Relaxed surfaces of LiMgNaSbTlSe4 (R3m)

Miller indices refer to the conventional cell with roughly a = 4.2 Å, c = 43.2 Å. A slab's termination, or an adsorbate's site, needn't be the most stable one. Unless it was free, the lattice is the bulk crystal's, which may come from another functional.

A (0001) slab (2 Li, 2 Mg, 2 Na, 2 Sb, 8 Se and 2 Tl atoms), relaxed in r2SCAN+rVV10 with the first 8 atoms held:
18
Lattice="4.1974 0 0 0 7.2701 0 0 0 29.5485" pbc="T T F"
Mg 0 2.423 12.116
Mg 2.099 6.058 12.116
Se 2.099 1.212 13.032
Se 0 4.847 13.032
Na 0 0 14.99
Na 2.099 3.635 14.99
Se 0 2.423 16.706
Se 2.099 6.058 16.706
Tl 0 0.149 7.721
Se 0 2.38 9.619
Se 2.099 6.106 9.569
Li 0 4.773 9.677
Li 2.099 1.267 10.142
Sb 0 4.727 18.172
Sb 2.099 1.154 18.475
Se 2.099 3.611 19.918
Se 0 0.035 19.973
Tl 0 2.427 21.77

A (11-20) slab (5 Li, 5 Mg, 5 Na, 5 Sb, 20 Se and 5 Tl atoms), relaxed in r2SCAN+rVV10 with the first 9 atoms held:
45
Lattice="7.2701 0 0 2.4234 14.7285 0 0 0 23.2148" pbc="T T F"
Na 2.423 1.957 11.607
Se 4.847 3.672 11.607
Sb 7.27 5.299 11.607
Se 2.423 6.874 11.607
Tl 4.847 9.105 11.607
Se 7.27 11.282 11.607
Li 2.423 11.794 11.607
Mg 7.27 13.811 11.607
Se 2.423 14.727 11.607
Tl 5.021 9.293 7.209
Se 7.21 11.349 7.177
Se 2.272 6.793 7.412
Li 2.368 11.894 7.37
Se 2.486 14.585 7.402
Se 4.561 3.492 7.49
Na 2.209 1.865 7.551
Sb 7.457 5.374 7.613
Mg 7.438 13.741 7.685
Se 5.971 6.837 9.231
Sb 3.72 5.107 9.286
Na 5.951 1.887 9.413
Se 3.669 11.153 9.429
Li 6.135 11.659 9.438
Tl 8.544 8.926 9.529
Mg 3.6 13.731 9.498
Se 5.994 14.712 9.534
Se 1.004 3.7 9.593
Se 1.004 3.7 13.621
Tl 8.544 8.926 13.685
Mg 3.6 13.731 13.716
Se 5.994 14.712 13.68
Na 5.951 1.887 13.802
Se 3.669 11.153 13.786
Li 6.135 11.659 13.777
Sb 3.72 5.107 13.929
Se 5.971 6.837 13.984
Mg 7.438 13.741 15.53
Sb 7.457 5.374 15.602
Na 2.209 1.865 15.664
Se 4.561 3.492 15.724
Se 2.272 6.793 15.803
Li 2.368 11.894 15.845
Se 2.486 14.585 15.813
Tl 5.021 9.293 16.006
Se 7.21 11.349 16.038

A (0001) slab (1 Li, 1 Mg, 1 Na, 1 Sb, 4 Se and 1 Tl atoms), relaxed in r2SCAN+rVV10 with the first 3 atoms held:
9
Lattice="4.1974 0 0 -2.0987 3.635 0 0 0 27.3178" pbc="T T F"
Mg 0 2.423 12.116
Se 2.099 1.212 13.032
Na 0 0 14.99
Tl 0 0 7.513
Se 0 2.423 9.535
Li 2.099 1.212 10.221
Se 0 2.423 16.534
Sb 2.099 1.212 18.272
Se 0 0 19.733

A (1 0 -1 10) slab (4 Li, 4 Mg, 4 Na, 4 Sb, 16 Se and 4 Tl atoms), relaxed in r2SCAN+rVV10 with the first 11 atoms held:
36
Lattice="4.1974 0 0 0 19.0721 0 0 0 25.7304" pbc="T T F"
Se 2.099 2.905 10.843
Se 0 18.547 12.096
Tl 2.099 16.096 12.543
Li 2.099 0.64 12.706
Se 0 13.604 13.024
Sb 2.099 11.618 13.089
Se 0 9.591 13.187
Mg 2.099 3.737 13.296
Na 2.099 7.497 13.341
Se 0 5.214 13.65
Se 2.099 1.784 14.903
Se 0 9.303 7.437
Sb 2.099 7.25 7.633
Se 0 5.278 7.687
Na 2.099 3.265 7.812
Se 0 0.711 7.987
Mg 2.099 18.341 8.182
Tl 0 13.558 8.474
Se 2.099 16.034 9.052
Sb 0 9.705 10.014
Se 2.099 11.646 10.049
Se 2.099 7.524 10.248
Li 0 16.847 10.151
Mg 0 1.445 10.467
Na 0 5.372 10.518
Tl 0 18.251 15.334
Li 0 3.075 15.451
Sb 0 13.972 15.626
Se 2.099 15.911 15.601
Se 2.099 11.921 15.819
Mg 0 6.211 16.032
Na 0 9.771 16.074
Se 2.099 7.558 16.509
Se 0 4.238 17.751
Tl 2.099 2.014 17.943
Li 2.099 5.585 18.123

A (10-17) slab (4 Li, 4 Mg, 4 Na, 4 Sb, 16 Se and 4 Tl atoms), relaxed in r2SCAN+rVV10 with the first 16 atoms held:
36
Lattice="4.1974 0 0 -2.0987 16.9962 0 0 0 26.3266" pbc="T T F"
Na 0 0.486 11.225
Se 0 15.18 11.153
Se 2.099 2.578 11.419
Sb 0 4.592 11.658
Se 2.099 11.591 11.822
Se 2.099 6.562 11.921
Tl 0 9.1 11.858
Li 0 12.639 12.616
Mg 0 15.596 13.71
Se 0 -0.002 14.303
Na 2.099 2.3 14.375
Se 0 4.392 14.569
Sb 2.099 6.406 14.808
Tl 2.099 10.914 15.008
Se 0 13.405 14.972
Se 0 8.376 15.072
Mg 0 12.036 7.978
Se 2.099 13.481 7.957
Na 0 15.814 8.196
Se 0 0.828 8.414
Se 0 9.668 8.605
Sb 2.099 2.709 8.741
Tl 2.099 7.077 8.712
Se 0 4.722 8.858
Li 2.099 10.434 9.63
Mg 2.099 13.784 10.554
Li 2.099 14.534 15.83
Mg 0 0.536 16.852
Se 2.099 1.846 17.453
Na 0 4.038 17.535
Se 2.099 6.189 17.499
Sb 0 8.341 17.744
Se 2.099 10.164 17.999
Tl 0 12.924 18.158
Se 2.099 15.35 18.218
Li 0 16.565 18.765
